Relaxed surfaces of Pb3SnTe4 (Pm-3m)

Miller indices refer to the conventional cell with roughly a = 6.5 Å. A slab's termination, or an adsorbate's site, needn't be the most stable one. Unless it was free, the lattice is the bulk crystal's, which may come from another functional.

A (100) slab (9 Pb, 3 Sn and 12 Te atoms), relaxed in r2SCAN+rVV10 with the first 8 atoms held:
24
Lattice="6.4542 0 0 0 6.4542 0 0 0 30.5555" pbc="T T F"
Sn 0 0 13.664
Te 3.227 0 13.664
Te 0 3.227 13.664
Pb 3.227 3.227 13.664
Te 0 0 16.891
Pb 3.227 0 16.891
Pb 0 3.227 16.891
Te 3.227 3.227 16.891
Te 3.227 0 7.199
Te 0 3.227 7.199
Pb 3.227 3.227 7.349
Sn 0 0 7.436
Pb 3.227 0 10.292
Pb 0 3.227 10.292
Te 0 0 10.407
Te 3.227 3.227 10.402
Te 3.227 0 20.166
Te 0 3.227 20.166
Sn 0 0 20.252
Pb 3.227 3.227 20.262
Pb 3.227 0 23.201
Pb 0 3.227 23.201
Te 0 0 23.256
Te 3.227 3.227 23.398
